Relaxed structures: Ta2Nb7

Biaxial strain was applied to Ta2Nb7 in the (100) plane. Positive strain is tensile. Indices refer to the conventional cell of the ordered crystal (C2/m). On the cubic axes of the simpler crystal in which Nb and Ta aren't told apart, (100) is of the type {332}. The atoms and the rest of the lattice relaxed, so that the only stress is the imposed one.

Ta2Nb7 (C2/m), relaxed in HSE12s:
{"group": "C2/m", "cell": {"a": 13.619, "b": 4.664, "c": 5.467, "beta": 111.86}, "sites": [["Nb", "2a", 0, 0, 0], ["Nb", "4i", 0.053, 0.5, 0.7768], ["Nb", "4i", 0.1653, 0.5, 0.3312], ["Nb", "4i", 0.2256, 0, 0.1228], ["Ta", "4i", 0.1127, 0, 0.5626]]}

Ta2Nb7 (C2/m), -2% biaxial strain in the (100) plane, relaxed in r2SCAN:
{"group": "C2/m", "cell": {"a": 13.986, "b": 4.575, "c": 5.378, "beta": 111.08}, "sites": [["Nb", "2a", 0, 0, 0], ["Nb", "4i", 0.0537, 0.5, 0.7765], ["Nb", "4i", 0.1662, 0.5, 0.3306], ["Nb", "4i", 0.2247, 0, 0.1197], ["Ta", "4i", 0.1117, 0, 0.5596]]}

Ta2Nb7 (C2/m), -2% biaxial strain in the (100) plane, relaxed in PBEsol:
{"group": "C2/m", "cell": {"a": 13.876, "b": 4.531, "c": 5.329, "beta": 111.12}, "sites": [["Nb", "2a", 0, 0, 0], ["Nb", "4i", 0.054, 0.5, 0.7771], ["Nb", "4i", 0.1662, 0.5, 0.3306], ["Nb", "4i", 0.2244, 0, 0.1183], ["Ta", "4i", 0.1116, 0, 0.5588]]}

Ta2Nb7 (C2/m), -2% biaxial strain in the (100) plane, relaxed in HSE12s:
{"group": "C2/m", "cell": {"a": 13.952, "b": 4.569, "c": 5.358, "beta": 111.04}, "sites": [["Nb", "2a", 0, 0, 0], ["Nb", "4i", 0.0531, 0.5, 0.7767], ["Nb", "4i", 0.1658, 0.5, 0.3293], ["Nb", "4i", 0.2256, 0, 0.1228], ["Ta", "4i", 0.1122, 0, 0.5617]]}

Ta2Nb7 (C2/m), -2% biaxial strain in the (100) plane, relaxed in HSE06:
{"group": "C2/m", "cell": {"a": 13.944, "b": 4.569, "c": 5.361, "beta": 111.1}, "sites": [["Nb", "2a", 0, 0, 0], ["Nb", "4i", 0.0531, 0.5, 0.7767], ["Nb", "4i", 0.1657, 0.5, 0.3294], ["Nb", "4i", 0.2257, 0, 0.1232], ["Ta", "4i", 0.1123, 0, 0.5622]]}

Ta2Nb7 (C2/m), -1% biaxial strain in the (100) plane, relaxed in r2SCAN:
{"group": "C2/m", "cell": {"a": 13.813, "b": 4.622, "c": 5.433, "beta": 111.49}, "sites": [["Nb", "2a", 0, 0, 0], ["Nb", "4i", 0.0536, 0.5, 0.7762], ["Nb", "4i", 0.166, 0.5, 0.331], ["Nb", "4i", 0.2248, 0, 0.1196], ["Ta", "4i", 0.1118, 0, 0.5598]]}

Ta2Nb7 (C2/m), -1% biaxial strain in the (100) plane, relaxed in PBEsol:
{"group": "C2/m", "cell": {"a": 13.688, "b": 4.577, "c": 5.383, "beta": 111.35}, "sites": [["Nb", "2a", 0, 0, 0], ["Nb", "4i", 0.054, 0.5, 0.7768], ["Nb", "4i", 0.166, 0.5, 0.3307], ["Nb", "4i", 0.2244, 0, 0.1182], ["Ta", "4i", 0.1118, 0, 0.5591]]}

Ta2Nb7 (C2/m), -1% biaxial strain in the (100) plane, relaxed in HSE12s:
{"group": "C2/m", "cell": {"a": 13.785, "b": 4.616, "c": 5.413, "beta": 111.48}, "sites": [["Nb", "2a", 0, 0, 0], ["Nb", "4i", 0.053, 0.5, 0.7765], ["Nb", "4i", 0.1655, 0.5, 0.33], ["Nb", "4i", 0.2257, 0, 0.1232], ["Ta", "4i", 0.1126, 0, 0.5625]]}

Ta2Nb7 (C2/m), -1% biaxial strain in the (100) plane, relaxed in HSE06:
{"group": "C2/m", "cell": {"a": 13.781, "b": 4.615, "c": 5.416, "beta": 111.53}, "sites": [["Nb", "2a", 0, 0, 0], ["Nb", "4i", 0.053, 0.5, 0.7766], ["Nb", "4i", 0.1654, 0.5, 0.3303], ["Nb", "4i", 0.2258, 0, 0.1235], ["Ta", "4i", 0.1126, 0, 0.5628]]}

Ta2Nb7 (C2/m), +1% biaxial strain in the (100) plane, relaxed in r2SCAN:
{"group": "C2/m", "cell": {"a": 13.446, "b": 4.715, "c": 5.543, "beta": 111.92}, "sites": [["Nb", "2a", 0, 0, 0], ["Nb", "4i", 0.0537, 0.5, 0.7761], ["Nb", "4i", 0.1655, 0.5, 0.3315], ["Nb", "4i", 0.2246, 0, 0.1187], ["Ta", "4i", 0.1122, 0, 0.5598]]}

Ta2Nb7 (C2/m), +1% biaxial strain in the (100) plane, relaxed in PBEsol:
{"group": "C2/m", "cell": {"a": 13.339, "b": 4.67, "c": 5.492, "beta": 111.84}, "sites": [["Nb", "2a", 0, 0, 0], ["Nb", "4i", 0.0541, 0.5, 0.7765], ["Nb", "4i", 0.1656, 0.5, 0.3311], ["Nb", "4i", 0.2241, 0, 0.1174], ["Ta", "4i", 0.1121, 0, 0.5591]]}

Ta2Nb7 (C2/m), +1% biaxial strain in the (100) plane, relaxed in HSE12s:
{"group": "C2/m", "cell": {"a": 13.419, "b": 4.709, "c": 5.522, "beta": 112.04}, "sites": [["Nb", "2a", 0, 0, 0], ["Nb", "4i", 0.053, 0.5, 0.7773], ["Nb", "4i", 0.1649, 0.5, 0.3316], ["Nb", "4i", 0.2257, 0, 0.1232], ["Ta", "4i", 0.1133, 0, 0.5639]]}

Ta2Nb7 (C2/m), +1% biaxial strain in the (100) plane, relaxed in HSE06:
{"group": "C2/m", "cell": {"a": 13.413, "b": 4.709, "c": 5.525, "beta": 112.0}, "sites": [["Nb", "2a", 0, 0, 0], ["Nb", "4i", 0.0529, 0.5, 0.7777], ["Nb", "4i", 0.1647, 0.5, 0.332], ["Nb", "4i", 0.2258, 0, 0.1238], ["Ta", "4i", 0.1134, 0, 0.5646]]}

Ta2Nb7 (C2/m), +2% biaxial strain in the (100) plane, relaxed in r2SCAN:
{"group": "C2/m", "cell": {"a": 13.247, "b": 4.762, "c": 5.598, "beta": 112.17}, "sites": [["Nb", "2a", 0, 0, 0], ["Nb", "4i", 0.0538, 0.5, 0.776], ["Nb", "4i", 0.1654, 0.5, 0.3319], ["Nb", "4i", 0.2244, 0, 0.1181], ["Ta", "4i", 0.1125, 0, 0.56]]}

Ta2Nb7 (C2/m), +2% biaxial strain in the (100) plane, relaxed in PBEsol:
{"group": "C2/m", "cell": {"a": 13.16, "b": 4.716, "c": 5.546, "beta": 112.24}, "sites": [["Nb", "2a", 0, 0, 0], ["Nb", "4i", 0.0542, 0.5, 0.7764], ["Nb", "4i", 0.1655, 0.5, 0.3316], ["Nb", "4i", 0.2238, 0, 0.1166], ["Ta", "4i", 0.1123, 0, 0.559]]}

Ta2Nb7 (C2/m), +2% biaxial strain in the (100) plane, relaxed in HSE12s:
{"group": "C2/m", "cell": {"a": 13.116, "b": 4.756, "c": 5.577, "beta": 111.83}, "sites": [["Nb", "2a", 0, 0, 0], ["Nb", "4i", 0.0534, 0.5, 0.7773], ["Nb", "4i", 0.1646, 0.5, 0.3322], ["Nb", "4i", 0.2254, 0, 0.1212], ["Ta", "4i", 0.1138, 0, 0.5637]]}

Ta2Nb7 (C2/m), +2% biaxial strain in the (100) plane, relaxed in HSE06:
{"group": "C2/m", "cell": {"a": 13.117, "b": 4.755, "c": 5.58, "beta": 111.87}, "sites": [["Nb", "2a", 0, 0, 0], ["Nb", "4i", 0.0534, 0.5, 0.7778], ["Nb", "4i", 0.1645, 0.5, 0.3326], ["Nb", "4i", 0.2256, 0, 0.1219], ["Ta", "4i", 0.1138, 0, 0.5646]]}

Ta2Nb7 (C2/m), +2% biaxial strain in the (100) plane, other dimensions held, relaxed in r2SCAN:
{"group": "C2/m", "cell": {"a": 13.682, "b": 4.762, "c": 5.598, "beta": 112.15}, "sites": [["Nb", "2a", 0, 0, 0], ["Nb", "4i", 0.0535, 0.5, 0.7758], ["Nb", "4i", 0.1658, 0.5, 0.3322], ["Nb", "4i", 0.2246, 0, 0.119], ["Ta", "4i", 0.112, 0, 0.5598]]}

Ta2Nb7 (C2/m), +2% biaxial strain in the (100) plane, other dimensions held, relaxed in PBEsol:
{"group": "C2/m", "cell": {"a": 13.557, "b": 4.716, "c": 5.546, "beta": 111.99}, "sites": [["Nb", "2a", 0, 0, 0], ["Nb", "4i", 0.054, 0.5, 0.7763], ["Nb", "4i", 0.1657, 0.5, 0.3316], ["Nb", "4i", 0.2242, 0, 0.1177], ["Ta", "4i", 0.112, 0, 0.5591]]}

Ta2Nb7 (C2/m), +2% biaxial strain in the (100) plane, other dimensions held, relaxed in HSE12s:
{"group": "C2/m", "cell": {"a": 13.659, "b": 4.756, "c": 5.577, "beta": 112.26}, "sites": [["Nb", "2a", 0, 0, 0], ["Nb", "4i", 0.0528, 0.5, 0.7769], ["Nb", "4i", 0.1651, 0.5, 0.3324], ["Nb", "4i", 0.2258, 0, 0.1237], ["Ta", "4i", 0.1131, 0, 0.5641]]}

Ta2Nb7 (C2/m), +2% biaxial strain in the (100) plane, other dimensions held, relaxed in HSE06:
{"group": "C2/m", "cell": {"a": 13.653, "b": 4.755, "c": 5.58, "beta": 112.27}, "sites": [["Nb", "2a", 0, 0, 0], ["Nb", "4i", 0.0527, 0.5, 0.7772], ["Nb", "4i", 0.1651, 0.5, 0.333], ["Nb", "4i", 0.2258, 0, 0.1241], ["Ta", "4i", 0.1131, 0, 0.5646]]}
